Relaxed structures: I4/mmm KAgO(110) on P42/mnm MgF2(101)

2 cells of KAgO(110) on 3 of MgF2(101), with [001] along [10-1]; the film is strained by +1.7% and −0.4% in the plane and −0.2% along its normal. The learned potential PET-MAD placed the film on the substrate, for up to three pairs of terminations. DFT then relaxed up to 6 Å on each side of the interface, with the rest of the substrate held and the rest of the film rigid, and the same atoms of each slab alone.

The interface (24 Ag, 96 F, 24 K, 48 Mg and 24 O atoms), relaxed in r2SCAN+rVV10:
216
Lattice="0 5.495 0 -13.759 0 0 0 0 53.76" pbc="T T F"
F -12.851 2.258 7.376
F -8.264 2.258 7.376
F -3.678 2.258 7.376
F -12.378 5.004 7.374
F -7.792 5.004 7.374
F -3.205 5.004 7.374
Mg -13.629 0.723 8.163
Mg -9.043 0.723 8.163
Mg -4.457 0.723 8.163
Mg -11.597 3.471 8.162
Mg -7.01 3.471 8.162
Mg -2.424 3.471 8.162
F -10.572 1.837 8.829
F -5.986 1.837 8.829
F -1.399 1.837 8.829
F -10.069 4.585 8.83
F -5.483 4.585 8.83
F -0.896 4.585 8.83
F -12.857 0.598 9.953
F -8.271 0.598 9.953
F -3.684 0.598 9.953
F -12.369 3.345 9.953
F -7.782 3.345 9.953
F -3.196 3.345 9.953
Mg -11.445 1.75 10.663
Mg -6.859 1.75 10.663
Mg -2.273 1.75 10.663
Mg -9.193 4.497 10.663
Mg -4.607 4.497 10.663
Mg -0.021 4.497 10.663
F -10.568 0.156 11.428
F -5.982 0.156 11.428
F -1.395 0.156 11.428
F -10.07 2.903 11.428
F -5.484 2.903 11.428
F -0.897 2.903 11.428
F -12.371 1.682 12.438
F -7.784 1.682 12.438
F -3.198 1.682 12.438
F -12.854 4.429 12.438
F -8.268 4.429 12.438
F -3.681 4.429 12.438
Mg -11.466 0.093 13.203
Mg -6.88 0.093 13.203
Mg -2.293 0.093 13.203
Mg -9.173 2.84 13.203
Mg -4.586 2.84 13.203
Mg 0 2.84 13.203
F -10.078 1.252 13.968
F -5.491 1.252 13.968
F -0.905 1.252 13.968
F -10.561 3.999 13.968
F -5.975 3.999 13.968
F -1.388 3.999 13.968
F -12.371 0.015 14.964
F -7.784 0.015 14.964
F -3.198 0.015 14.964
F -12.854 2.762 14.964
F -8.268 2.762 14.964
F -3.681 2.762 14.964
Mg -9.173 1.173 15.729
Mg -4.586 1.173 15.729
Mg 0 1.173 15.729
Mg -11.466 3.921 15.729
Mg -6.88 3.921 15.729
Mg -2.293 3.921 15.729
F -10.561 2.332 16.494
F -5.975 2.332 16.494
F -1.388 2.332 16.494
F -10.078 5.08 16.494
F -5.491 5.08 16.494
F -0.905 5.08 16.494
F -12.854 1.095 17.491
F -8.268 1.095 17.491
F -3.681 1.095 17.491
F -12.371 3.842 17.491
F -7.784 3.842 17.491
F -3.198 3.842 17.491
Mg -11.466 2.254 18.255
Mg -6.88 2.254 18.255
Mg -2.293 2.254 18.255
Mg -9.173 5.001 18.255
Mg -4.586 5.001 18.255
Mg 0 5.001 18.255
F -10.561 0.665 19.02
F -5.975 0.665 19.02
F -1.388 0.665 19.02
F -10.078 3.413 19.02
F -5.491 3.413 19.02
F -0.905 3.413 19.02
F -12.371 2.175 20.017
F -7.784 2.175 20.017
F -3.198 2.175 20.017
F -12.854 4.923 20.017
F -8.268 4.923 20.017
F -3.681 4.923 20.017
Mg -11.466 0.587 20.781
Mg -6.88 0.587 20.781
Mg -2.293 0.587 20.781
Mg -9.173 3.334 20.781
Mg -4.586 3.334 20.781
Mg 0 3.334 20.781
F -10.061 1.731 21.531
F -5.432 1.696 21.53
F -0.896 1.744 21.538
F -1.446 4.445 21.531
F -10.576 4.479 21.532
F -5.983 4.493 21.538
F -12.326 0.539 22.579
F -3.186 0.487 22.586
F -7.755 0.574 22.56
F -3.694 3.236 22.586
F -12.884 3.323 22.561
F -8.314 3.289 22.58
Mg -13.752 1.731 23.287
Mg -9.231 1.651 23.337
Mg -11.407 4.398 23.337
Mg -6.886 4.479 23.287
Mg -4.534 1.622 23.365
Mg -2.345 4.369 23.365
F -0.892 0.064 23.853
F -5.984 2.813 23.853
F -5.449 0.065 24.145
F -10.663 2.736 24.055
F -1.429 2.813 24.145
F -9.973 5.482 24.054
F -12.877 1.576 25.076
F -8.33 1.596 25.141
F -12.307 4.344 25.142
F -7.761 4.321 25.075
F -3.745 1.64 25.336
F -3.135 4.387 25.334
Mg -6.814 2.673 25.524
Mg -0.063 5.421 25.525
Mg -11.51 2.653 25.971
Mg -9.126 5.401 25.97
Mg -2.204 2.721 26.104
Mg -4.675 5.468 26.104
F -10.536 1.091 26.424
F -1.26 1.073 26.391
F -10.099 3.838 26.424
F -5.619 3.819 26.392
F -6.147 1.239 26.514
F -0.733 3.987 26.511
K -9.095 2.506 28.214
O -11.907 2.581 28.152
K -11.536 5.252 28.216
O -8.728 5.329 28.154
O -2.322 2.642 28.263
O -4.553 5.388 28.262
Ag -0.199 2.513 28.419
K -4.844 2.575 28.394
Ag -6.677 5.258 28.42
K -2.031 5.325 28.395
Ag -11.786 2.556 30.214
Ag -8.846 5.309 30.215
Ag -2.233 2.606 30.317
Ag -4.64 5.346 30.317
O -11.723 2.545 32.266
Ag -0.017 2.559 32.314
O -8.906 5.3 32.268
Ag -6.853 5.306 32.314
O -2.062 2.571 32.356
O -4.808 5.309 32.355
K -9.086 2.557 32.462
K -4.701 2.565 32.514
K -11.543 5.297 32.462
K -2.168 5.32 32.513
K -11.552 2.551 34.958
K -2.2 2.567 34.958
K -9.079 5.315 34.958
K -4.673 5.298 34.958
O -4.83 2.55 35.12
O -8.921 2.569 35.12
Ag -6.875 2.56 35.101
Ag -13.755 5.308 35.101
O -11.709 5.297 35.12
O -2.041 5.316 35.12
Ag -4.811 2.546 37.167
Ag -8.944 2.571 37.166
Ag -11.691 5.294 37.167
Ag -2.065 5.319 37.166
O -8.922 2.568 39.213
Ag -6.877 2.563 39.232
O -4.832 2.555 39.214
Ag -13.757 5.31 39.232
O -11.711 5.303 39.214
O -2.043 5.316 39.213
K -11.552 2.551 39.375
K -2.2 2.567 39.376
K -9.08 5.314 39.376
K -4.673 5.298 39.375
K -9.079 2.567 41.858
K -4.673 2.551 41.858
K -11.552 5.298 41.858
K -2.2 5.315 41.858
O -11.709 2.55 42.019
Ag -13.755 2.56 42.001
O -2.041 2.569 42.02
O -8.921 5.316 42.02
Ag -6.875 5.308 42.001
O -4.83 5.297 42.019
Ag -11.683 2.56 44.065
Ag -2.074 2.579 44.066
Ag -8.954 5.327 44.066
Ag -4.804 5.308 44.065
O -11.71 2.574 46.11
O -2.051 2.582 46.112
Ag -0.001 2.581 46.127
O -8.93 5.329 46.112
Ag -6.88 5.329 46.127
O -4.831 5.321 46.11
K -9.145 2.576 46.373
K -4.613 2.572 46.37
K -11.493 5.32 46.37
K -2.266 5.323 46.373

The strained slab of I4/mmm KAgO(110) alone (24 Ag, 24 K and 24 O atoms), relaxed in r2SCAN+rVV10:
72
Lattice="0 5.495 0 -13.759 0 0 0 0 32" pbc="T T F"
K -9.145 2.588 6.834
K -4.607 2.586 6.826
K -11.486 5.332 6.823
K -2.266 5.334 6.833
Ag -13.757 2.59 7.049
Ag -6.877 5.338 7.048
O -11.712 2.588 7.052
O -2.042 2.591 7.052
O -8.921 5.34 7.052
O -4.833 5.334 7.052
Ag -11.698 2.571 9.103
Ag -2.057 2.578 9.103
Ag -8.936 5.327 9.103
Ag -4.819 5.317 9.103
O -8.924 5.311 11.15
Ag -13.757 2.56 11.169
O -11.71 2.555 11.15
O -2.044 2.564 11.15
Ag -6.877 5.306 11.169
O -4.83 5.302 11.15
K -9.074 2.563 11.306
K -4.678 2.556 11.305
K -11.559 5.304 11.303
K -2.195 5.312 11.305
K -11.552 2.547 13.785
K -2.199 2.564 13.785
K -9.079 5.311 13.785
K -4.672 5.294 13.785
O -4.829 2.546 13.947
O -8.92 2.565 13.947
Ag -6.875 2.557 13.928
Ag -13.754 5.304 13.928
O -11.709 5.293 13.947
O -2.041 5.313 13.947
Ag -4.811 2.542 15.994
Ag -8.944 2.567 15.993
Ag -11.69 5.29 15.994
Ag -2.064 5.315 15.993
O -8.922 2.564 18.04
O -4.831 2.552 18.041
O -11.71 5.299 18.041
O -2.042 5.312 18.04
Ag -6.877 2.559 18.059
Ag -13.756 5.306 18.059
K -11.552 2.547 18.202
K -2.2 2.563 18.203
K -9.079 5.31 18.203
K -4.672 5.295 18.202
K -4.672 2.547 20.685
K -9.079 2.564 20.685
K -11.552 5.294 20.685
K -2.199 5.311 20.685
O -11.709 2.546 20.846
Ag -13.754 2.557 20.828
O -2.041 2.565 20.847
O -8.92 5.313 20.847
Ag -6.875 5.304 20.828
O -4.829 5.293 20.846
Ag -11.683 2.556 22.892
Ag -2.074 2.575 22.893
Ag -8.953 5.323 22.893
Ag -4.803 5.304 22.892
O -11.71 2.57 24.937
O -2.05 2.578 24.939
O -8.93 5.325 24.939
O -4.83 5.317 24.937
Ag 0 2.578 24.954
Ag -6.88 5.325 24.954
K -9.145 2.572 25.2
K -4.613 2.568 25.197
K -11.492 5.316 25.197
K -2.265 5.319 25.2
